Relaxed point defects in SiC (P63mc)

Each is one defect in a periodic cell, named by the atoms that it adds and removes. Nearby atoms may have rearranged, and its site needn't be the most stable one. Unless it was free, the lattice is the bulk crystal's, which may come from another functional.

One interstitial Cl atom (C54ClSi54, charge -1), loosely relaxed in r2SCAN:
109
Lattice="9.2355 0 0 4.6177 7.9982 0 0 0 15.1058" pbc="T T T"
C 3.116 1.794 0.01
C 6.139 1.773 0.617
C 9.223 1.777 0.591
C 4.607 4.428 0.618
C 7.686 4.437 0.614
C 10.772 4.416 0.605
C 6.151 7.098 0.591
C 9.212 7.119 0.607
C 12.3 7.099 0.615
Cl 2.519 1.457 1.561
Si 6.141 1.771 2.526
Si 9.204 1.759 2.541
Si 4.605 4.431 2.527
Si 7.692 4.441 2.512
Si 10.788 4.425 2.528
Si 6.124 7.093 2.542
Si 9.227 7.13 2.528
Si 12.299 7.101 2.516
C 7.676 0.882 3.138
C 9.237 3.547 3.14
C 6.16 3.556 3.143
C 4.601 6.206 3.14
C 7.689 6.23 3.14
C 10.757 6.21 3.135
C 4.709 0.855 3.228
C 3.093 3.654 3.229
C 1.398 0.81 3.334
Si 3.132 1.81 3.443
Si 7.698 0.88 5.038
Si 6.166 3.562 5.04
Si 9.241 3.557 5.039
Si 4.61 6.23 5.04
Si 7.699 6.228 5.04
Si 10.776 6.224 5.031
Si 4.614 0.895 5.108
Si 3.082 3.555 5.108
Si 1.549 0.896 5.15
C 6.169 0.002 5.684
C 4.666 2.697 5.719
C 7.703 2.668 5.656
C 10.748 2.698 5.724
C 6.159 5.342 5.656
C 9.239 5.338 5.654
C 12.318 5.346 5.685
C 7.707 7.963 5.726
C 13.841 7.995 5.702
Si 7.694 2.665 7.548
Si 6.154 5.332 7.549
Si 9.232 5.331 7.545
Si 12.312 5.341 7.549
Si 10.781 7.994 7.548
Si 4.632 2.675 7.574
Si 10.76 2.678 7.577
Si 7.697 7.981 7.579
Si 13.836 7.99 7.561
C 1.529 0.883 8.184
C 4.619 0.885 8.184
C 7.687 0.886 8.184
C 3.075 3.557 8.184
C 6.165 3.559 8.198
C 9.218 3.558 8.197
C 4.61 6.214 8.182
C 7.691 6.204 8.196
C 10.77 6.219 8.172
Si 7.681 0.878 10.046
Si 4.602 6.211 10.045
Si 10.767 6.215 10.037
Si 1.523 0.877 10.055
Si 4.611 0.881 10.054
Si 3.07 3.551 10.054
Si 6.152 3.551 10.07
Si 9.217 3.551 10.066
Si 7.684 6.205 10.066
C 3.065 1.768 10.665
C 6.15 1.762 10.672
C 9.208 1.76 10.662
C 4.603 4.443 10.674
C 7.683 4.435 10.707
C 10.761 4.448 10.66
C 6.13 7.091 10.663
C 9.234 7.092 10.66
C 12.298 7.098 10.678
Si 3.058 1.762 12.545
Si 6.149 1.765 12.545
Si 9.191 1.763 12.529
Si 4.605 4.438 12.546
Si 10.749 4.451 12.527
Si 6.125 7.075 12.529
Si 9.232 7.079 12.527
Si 7.676 4.429 12.582
Si 12.294 7.096 12.566
C 4.628 2.668 13.118
C 10.705 2.679 13.064
C 7.676 7.924 13.064
C 7.669 2.648 13.193
C 6.13 5.313 13.193
C 9.22 5.319 13.193
C 12.293 5.311 13.186
C 10.749 7.985 13.187
C 13.834 7.984 13.177
Si 10.696 2.713 14.905
Si 7.699 7.9 14.905
Si 4.686 2.703 14.995
Si 7.677 2.651 15.095
Si 3.069 5.317 15.092
Si 6.137 5.321 15.096
Si 9.222 5.323 15.095
Si 10.76 7.994 15.092
Si 13.837 7.988 15.081

One interstitial Cl atom (C54ClSi54, charge +1), loosely relaxed in r2SCAN:
109
Lattice="9.2355 0 0 4.6177 7.9982 0 0 0 15.1058" pbc="T T T"
C 9.28 1.783 0.016
C 3.071 1.758 0.634
C 6.165 1.767 0.601
C 4.622 4.427 0.623
C 7.716 4.409 0.614
C 10.771 4.419 0.634
C 6.153 7.114 0.616
C 9.24 7.094 0.616
C 12.326 7.094 0.602
Cl 8.67 1.433 1.519
Si 3.094 1.775 2.536
Si 4.632 4.434 2.514
Si 7.707 4.418 2.526
Si 10.797 4.432 2.536
Si 6.156 7.106 2.528
Si 9.242 7.097 2.506
Si 6.154 1.769 2.551
Si 12.32 7.084 2.553
C 4.625 0.873 3.149
C 7.706 6.209 3.138
C 10.776 6.211 3.149
C 3.097 3.549 3.152
C 6.175 3.545 3.153
C 4.633 6.216 3.154
C 1.632 0.853 3.283
Si 9.324 1.812 3.293
C 9.264 3.63 3.283
C 7.625 0.83 3.393
Si 6.17 3.548 5.048
Si 3.099 3.551 5.045
Si 4.631 6.213 5.049
Si 7.709 6.213 5.043
Si 4.635 0.875 5.052
Si 10.785 6.221 5.052
Si 1.614 0.845 5.164
Si 7.657 0.851 5.208
Si 9.247 3.619 5.162
C 1.559 2.664 5.688
C 4.635 2.657 5.663
C 7.711 2.672 5.706
C 3.091 5.33 5.664
C 6.174 5.328 5.662
C 9.25 5.368 5.708
C 4.642 7.987 5.705
C 7.747 7.971 5.707
C 10.754 7.972 5.731
Si 1.553 2.658 7.582
Si 4.628 2.655 7.559
Si 7.701 2.664 7.589
Si 3.087 5.324 7.56
Si 6.168 5.324 7.556
Si 9.245 5.34 7.581
Si 4.633 7.981 7.589
Si 7.72 7.98 7.581
Si 10.765 7.978 7.595
C 1.554 0.875 8.185
C 4.62 0.88 8.194
C 7.699 0.874 8.184
C 3.09 3.545 8.183
C 6.158 3.548 8.184
C 9.245 3.55 8.183
C 4.626 6.202 8.184
C 7.703 6.209 8.184
C 10.783 6.204 8.194
Si 7.703 6.208 10.05
Si 1.548 0.871 10.062
Si 4.615 0.872 10.059
Si 7.693 0.87 10.061
Si 3.083 3.54 10.068
Si 6.155 3.542 10.063
Si 9.24 3.545 10.059
Si 4.621 6.199 10.064
Si 10.773 6.201 10.06
C 3.084 1.757 10.677
C 6.144 1.755 10.662
C 9.237 1.76 10.656
C 4.617 4.425 10.696
C 7.696 4.44 10.658
C 10.774 4.431 10.676
C 6.169 7.083 10.66
C 9.234 7.091 10.683
C 12.304 7.083 10.661
Si 3.082 1.754 12.547
Si 6.127 1.755 12.526
Si 9.229 1.753 12.523
Si 7.685 4.447 12.522
Si 10.774 4.431 12.547
Si 6.171 7.071 12.523
Si 12.294 7.065 12.525
Si 4.611 4.42 12.579
Si 9.233 7.088 12.568
C 1.554 2.657 13.126
C 7.646 2.672 13.056
C 4.613 7.92 13.057
C 4.603 2.638 13.198
C 3.067 5.304 13.199
C 6.154 5.311 13.197
C 9.228 5.304 13.189
C 7.687 7.976 13.19
C 10.774 7.978 13.179
Si 7.624 2.72 14.884
Si 4.645 7.879 14.885
Si 1.621 2.694 14.996
Si 4.612 2.641 15.094
Si 3.072 5.312 15.095
Si 6.161 5.315 15.094
Si 9.241 5.314 15.082
Si 7.699 7.983 15.083
Si 10.773 7.978 15.072

One interstitial Cl atom (C54ClSi54, atomic moments summing to 0.4 μB), loosely relaxed in r2SCAN:
109
Lattice="9.2355 0 0 4.6177 7.9982 0 0 0 15.1058" pbc="T T T"
C 9.287 1.786 0.024
C 3.075 1.762 0.627
C 6.165 1.768 0.6
C 4.623 4.428 0.622
C 7.713 4.409 0.613
C 10.775 4.42 0.628
C 6.152 7.113 0.613
C 9.239 7.093 0.618
C 12.324 7.092 0.599
Cl 8.688 1.443 1.553
Si 3.083 1.769 2.534
Si 4.631 4.434 2.517
Si 7.716 4.416 2.531
Si 10.784 4.426 2.535
Si 6.158 7.116 2.53
Si 9.238 7.095 2.515
Si 6.148 1.757 2.551
Si 12.306 7.087 2.552
C 4.616 0.873 3.145
C 3.097 3.549 3.149
C 6.174 3.54 3.15
C 4.628 6.219 3.15
C 7.698 6.206 3.139
C 10.774 6.203 3.147
C 1.64 0.85 3.254
C 9.265 3.639 3.255
C 7.587 0.811 3.364
Si 9.307 1.803 3.402
Si 4.632 0.873 5.048
Si 6.173 3.546 5.047
Si 3.101 3.552 5.045
Si 4.631 6.216 5.047
Si 7.711 6.214 5.04
Si 10.782 6.219 5.049
Si 1.58 0.869 5.134
Si 9.252 3.579 5.134
Si 7.685 0.867 5.18
C 1.585 2.679 5.708
C 4.637 2.658 5.663
C 7.695 2.68 5.718
C 3.093 5.332 5.663
C 6.174 5.328 5.659
C 9.251 5.349 5.697
C 4.641 7.969 5.718
C 7.73 7.982 5.696
C 10.763 7.978 5.72
Si 1.562 2.664 7.58
Si 4.629 2.657 7.556
Si 7.699 2.667 7.585
Si 3.089 5.324 7.556
Si 6.169 5.323 7.552
Si 9.246 5.336 7.565
Si 4.633 7.977 7.585
Si 7.718 7.982 7.565
Si 10.768 7.979 7.58
C 1.554 0.877 8.186
C 4.621 0.879 8.19
C 7.7 0.874 8.185
C 3.096 3.549 8.194
C 6.157 3.549 8.193
C 9.246 3.55 8.186
C 4.627 6.199 8.192
C 7.705 6.209 8.18
C 10.782 6.204 8.19
Si 7.704 6.208 10.044
Si 1.548 0.872 10.059
Si 4.617 0.872 10.054
Si 7.694 0.87 10.059
Si 3.087 3.542 10.07
Si 6.155 3.543 10.066
Si 9.241 3.544 10.059
Si 4.622 6.198 10.065
Si 10.774 6.203 10.054
C 3.086 1.756 10.676
C 6.145 1.754 10.663
C 9.238 1.76 10.662
C 4.62 4.426 10.704
C 7.697 4.441 10.661
C 10.776 4.433 10.676
C 6.17 7.084 10.662
C 9.235 7.091 10.682
C 12.304 7.083 10.663
Si 3.085 1.755 12.547
Si 6.128 1.756 12.529
Si 9.229 1.754 12.535
Si 7.686 4.444 12.527
Si 10.776 4.431 12.547
Si 6.17 7.072 12.527
Si 12.297 7.067 12.529
Si 4.613 4.421 12.582
Si 9.233 7.089 12.568
C 1.56 2.658 13.122
C 7.645 2.671 13.065
C 4.613 7.919 13.064
C 4.606 2.64 13.197
C 3.068 5.305 13.198
C 6.155 5.311 13.198
C 9.229 5.304 13.189
C 7.687 7.976 13.189
C 10.773 7.978 13.179
Si 7.633 2.711 14.901
Si 4.641 7.89 14.901
Si 1.623 2.695 14.996
Si 4.615 2.641 15.096
Si 3.073 5.312 15.096
Si 6.162 5.315 15.097
Si 9.241 5.312 15.088
Si 7.698 7.984 15.087
Si 10.774 7.979 15.077

One interstitial H atom (C24HSi24, net moment 1 μB), relaxed in r2SCAN with the lattice free:
49
Lattice="-3.0818 -5.3378 0 -6.1635 0 0 0.0001 0.0001 -15.1353" pbc="T T T"
C -6.161 -3.557 -14.511
C -3.079 -3.557 -14.509
C -4.62 -0.888 -14.512
C -1.539 -0.888 -14.511
Si -6.161 -3.558 -12.625
Si -3.079 -3.557 -12.621
Si -4.62 -0.888 -12.625
Si -1.539 -0.888 -12.625
C -7.7 -4.447 -11.996
C -4.622 -4.447 -11.996
C -6.161 -1.778 -11.999
C -3.079 -1.776 -11.996
Si -7.697 -4.449 -10.109
Si -4.625 -4.449 -10.109
Si -6.161 -1.778 -10.109
Si -3.079 -1.772 -10.109
C -6.161 -5.336 -9.47
C -7.698 -2.665 -9.484
C -4.625 -2.665 -9.484
C -6.161 -0.003 -9.484
H -3.077 -3.555 -8.295
Si -6.161 -5.336 -7.564
Si -3.079 -5.325 -7.569
Si -4.61 -2.673 -7.569
Si -1.549 -2.674 -7.569
C -7.687 -4.456 -6.919
C -4.635 -4.455 -6.919
C -6.161 -1.778 -6.942
C -3.079 -1.76 -6.919
Si -6.161 -1.778 -5.05
Si -7.699 -4.448 -5.037
Si -4.623 -4.448 -5.037
Si -3.079 -1.774 -5.037
C -6.161 -3.555 -4.412
C -3.079 -3.557 -4.416
C -4.622 -0.889 -4.412
C -1.536 -0.889 -4.412
Si -6.161 -3.556 -2.526
Si -3.079 -3.557 -2.527
Si -4.621 -0.889 -2.526
Si -1.537 -0.889 -2.526
C -9.243 -5.336 -1.9
C -6.161 -5.336 -1.902
C -7.702 -2.668 -1.9
C -4.62 -2.668 -1.9
Si -9.243 -5.336 -0.007
Si -6.161 -5.336 -0.009
Si -7.702 -2.667 -0.007
Si -4.62 -2.667 -0.007
